Relaxed structures from a DFT study of Cd on Si's site in SiGe (F-43m)

They can include metastable forms and reference structures, such as a clean host or a free molecule. Learned potentials proposed many of the starting structures, and made any amorphous part.

A periodic cell (CdGe128Si127, charge -2), relaxed in r2SCAN:
256
Lattice="-11.0935 11.0935 11.0935 11.0935 -11.0935 11.0935 11.0935 11.0935 -11.0935" pbc="T T T"
Si 6.937 9.704 -6.936
Si 12.481 9.702 -6.934
Ge 8.335 11.094 -5.562
Ge 13.857 5.574 -5.519
Ge 5.547 8.319 -5.548
Ge 11.093 8.316 -5.547
Ge 5.544 13.866 -5.542
Si 15.257 4.165 -4.161
Si 6.937 6.929 -4.164
Si 4.164 9.702 -4.157
Si 9.709 9.704 -4.164
Si 6.954 12.475 -4.181
Si 12.484 6.955 -4.137
Si 4.148 15.243 -4.147
Ge 2.772 2.775 -2.772
Ge 5.547 5.545 -2.774
Ge 11.093 5.545 -2.777
Ge 8.321 8.319 -2.774
Ge 5.573 11.102 -2.8
Ge 8.314 13.866 -2.771
Ge 5.541 16.635 -2.768
Ge 2.772 19.409 -2.771
Ge 2.766 13.861 -2.749
Si 4.148 1.387 -1.376
Si 15.252 1.389 -1.391
Si 1.387 4.165 -1.385
Si 6.937 4.157 -1.389
Si 12.481 4.159 -1.391
Si 4.164 6.936 -1.391
Si 9.709 6.929 -1.389
Si 1.425 9.689 -1.404
Si 6.93 9.702 -1.391
Si 4.177 12.441 -1.404
Si 9.701 12.478 -1.385
Si 6.92 15.243 -1.376
Si 4.149 18.014 -1.376
Si 1.384 20.796 -1.385
Ge 2.838 11.028 -0.065
Ge 2.767 -0.003 0.006
Ge 8.319 0.001 -0.001
Ge 13.861 0.005 -0.003
Ge 19.413 -0.002 0.001
Ge 0.004 2.777 0.006
Ge 5.545 2.775 0.001
Ge 11.097 2.768 -0.003
Ge 16.639 2.773 -0.001
Ge 8.335 5.531 0.001
Ge 13.865 5.546 -0.001
Ge 2.772 5.554 0
Ge 0.005 8.344 0.007
Ge 5.573 8.293 0.01
Ge 11.091 8.321 0.001
Ge 8.311 11.093 0
Ge 5.522 13.861 0.007
Ge 2.766 16.616 0.007
Ge -0.001 19.406 0
Si 4.177 9.689 1.348
Si 4.158 -1.391 1.389
Si 9.716 -1.376 1.387
Si 15.242 -1.376 1.387
Si 1.386 1.387 1.387
Si 6.932 1.387 1.387
Si 12.479 1.387 1.387
Si 18.026 1.387 1.387
Si 9.716 4.15 1.387
Si 15.242 4.15 1.387
Si -1.387 4.165 1.389
Si 4.158 4.165 1.385
Si 1.386 6.945 1.387
Si 6.954 6.912 1.382
Si 12.479 6.933 1.387
Si -1.406 9.689 1.427
Si 9.701 9.708 1.385
Cd 1.385 12.48 1.388
Si 6.921 12.48 1.387
Si 4.177 15.272 1.427
Si 1.386 18.016 1.387
Si -1.387 20.796 1.385
Ge 8.335 -2.757 2.773
Ge 13.865 -2.773 2.776
Ge 0.004 -0.003 2.769
Ge 5.545 -0.001 2.773
Ge 11.097 0.005 2.777
Ge 16.639 0.001 2.775
Ge -2.774 2.775 2.773
Ge 2.767 2.777 2.769
Ge 8.319 2.773 2.775
Ge 13.861 2.768 2.777
Ge 11.093 5.546 2.775
Ge 16.623 5.531 2.773
Ge -0.001 5.554 2.774
Ge 5.544 5.551 2.774
Ge 2.766 8.344 2.768
Ge 8.314 8.321 2.774
Ge -0.067 11.028 2.84
Ge 5.522 11.1 2.768
Ge -2.751 13.861 2.768
Ge 2.838 13.933 2.84
Ge 8.311 13.867 2.774
Ge 0.005 16.616 2.768
Ge -2.773 19.409 2.774
Ge 2.772 19.406 2.774
Si 4.164 -4.162 4.165
Si 9.709 -4.155 4.163
Si 6.937 -1.384 4.163
Si 12.481 -1.386 4.165
Si -1.377 1.387 4.15
Si 4.148 1.387 4.15
Si 9.707 1.389 4.165
Si 15.252 1.385 4.165
Si 1.384 4.165 4.16
Si 6.928 4.163 4.158
Si 12.477 4.159 4.165
Si 18.021 4.157 4.163
Si -1.393 6.936 4.165
Si 4.148 6.946 4.15
Si 9.703 6.938 4.158
Si 15.249 6.929 4.163
Si -4.159 9.702 4.165
Si 1.346 9.689 4.179
Si 6.92 9.717 4.15
Si -1.406 12.441 4.179
Si 4.177 12.519 4.179
Si 9.701 12.482 4.16
Si -4.149 15.243 4.15
Si 1.425 15.272 4.179
Si -1.377 18.014 4.15
Ge 8.321 -5.545 5.549
Ge 5.547 -2.771 5.549
Ge 2.772 -0.001 5.547
Ge 0 2.775 5.547
Ge 5.53 2.773 5.531
Ge -2.776 5.545 5.549
Ge 8.318 5.548 5.545
Ge 2.772 5.551 5.546
Ge -5.55 8.319 5.549
Ge 5.541 8.325 5.542
Ge 11.093 8.336 5.531
Ge 2.766 11.1 5.524
Ge 8.314 11.094 5.546
Ge -5.543 13.866 5.546
Ge 0.005 13.861 5.524
Ge -2.77 16.635 5.542
Ge 11.093 -2.772 5.552
Ge 8.32 0 5.552
Ge 13.866 0 5.555
Ge 11.092 2.774 5.555
Ge 13.865 5.545 5.552
Ge 0.008 8.293 5.575
Ge -2.802 11.102 5.575
Ge 5.573 13.858 5.575
Si 9.709 -6.931 6.939
Si 6.937 -4.156 6.939
Si 12.484 -4.182 6.912
Si 4.161 -1.384 6.939
Si 9.716 -1.376 6.947
Si 1.386 1.387 6.934
Si 6.91 1.392 6.912
Si 12.479 1.387 6.945
Si -1.39 4.157 6.939
Si 4.156 4.163 6.929
Si 9.701 4.165 6.936
Si -4.166 6.929 6.939
Si 6.928 6.938 6.93
Si 12.474 6.955 6.912
Si -6.937 9.704 6.939
Si -1.393 9.702 6.932
Si 4.149 9.717 6.921
Si 9.703 9.71 6.929
Si 1.386 12.48 6.923
Si -1.377 15.243 6.921
Si 1.38 6.912 6.956
Si -4.183 12.475 6.956
Si 6.954 12.485 6.956
Ge 8.335 -8.321 8.337
Ge 5.547 -5.545 8.323
Ge 11.093 -5.542 8.322
Ge 2.772 -2.757 8.337
Ge 8.324 -2.768 8.326
Ge 13.857 -2.801 8.293
Ge -0.003 0.001 8.321
Ge 5.55 0 8.322
Ge 11.098 0.006 8.344
Ge 2.774 2.773 8.321
Ge 8.292 2.764 8.293
Ge 0 5.531 8.337
Ge 5.544 5.548 8.319
Ge 11.101 5.574 8.293
Ge -2.776 8.319 8.323
Ge 2.772 8.321 8.316
Ge 8.318 8.322 8.32
Ge -5.564 11.094 8.337
Ge -0.001 11.093 8.313
Ge 5.544 11.094 8.316
Ge -2.773 13.867 8.316
Ge 2.772 13.867 8.313
Si 9.716 -9.707 9.718
Si 6.937 -6.931 9.71
Si 4.161 -4.155 9.71
Si 9.716 -4.147 9.718
Si 1.386 -1.376 9.718
Si 6.945 -1.376 9.718
Si 4.164 1.389 9.708
Si 9.688 1.426 9.689
Si 1.385 4.15 9.718
Si 6.934 4.165 9.703
Si 12.44 4.178 9.689
Si -1.39 6.929 9.71
Si 4.156 6.938 9.705
Si 9.701 6.931 9.703
Si -4.166 9.704 9.71
Si 1.384 9.708 9.703
Si 6.928 9.71 9.705
Si -1.387 12.478 9.703
Ge 11.026 2.839 11.028
Ge 8.32 -5.542 11.094
Ge 5.55 -2.772 11.094
Ge 2.775 0.005 11.099
Ge 8.343 0.006 11.1
Ge -0.004 2.768 11.099
Ge 5.553 2.774 11.094
Ge -2.779 5.545 11.094
Ge 2.774 5.546 11.095
Ge 8.292 5.574 11.103
Ge -5.549 8.316 11.094
Ge -0.001 8.321 11.093
Ge 5.53 8.336 11.095
Si 9.688 4.178 12.442
Si 6.91 -4.182 12.486
Si 4.164 -1.386 12.483
Si 1.386 1.387 12.481
Si 6.944 1.387 12.481
Si -1.392 4.159 12.483
Si 4.164 4.159 12.479
Si 1.386 6.933 12.481
Si -4.139 6.955 12.486
Si 6.91 6.955 12.476
Ge 2.774 -2.773 13.867
Ge 8.292 -2.801 13.858
Ge -0.004 0.005 13.862
Ge 5.553 0 13.868
Ge 2.775 2.768 13.862
Ge -0.003 5.546 13.867
Ge 5.55 5.545 13.867
Ge -5.52 5.574 13.858
Si 1.385 -1.376 15.244
Si 1.386 4.15 15.244
Si 4.164 1.385 15.253
Si -4.163 4.165 15.259
Si 4.161 6.929 15.251
Ge 2.774 0.001 16.64
Ge -0.003 2.773 16.64
Ge 2.772 5.531 16.625
Si 1.386 1.387 18.028
Si 4.161 4.157 18.023
Ge -0.001 -0.002 19.415
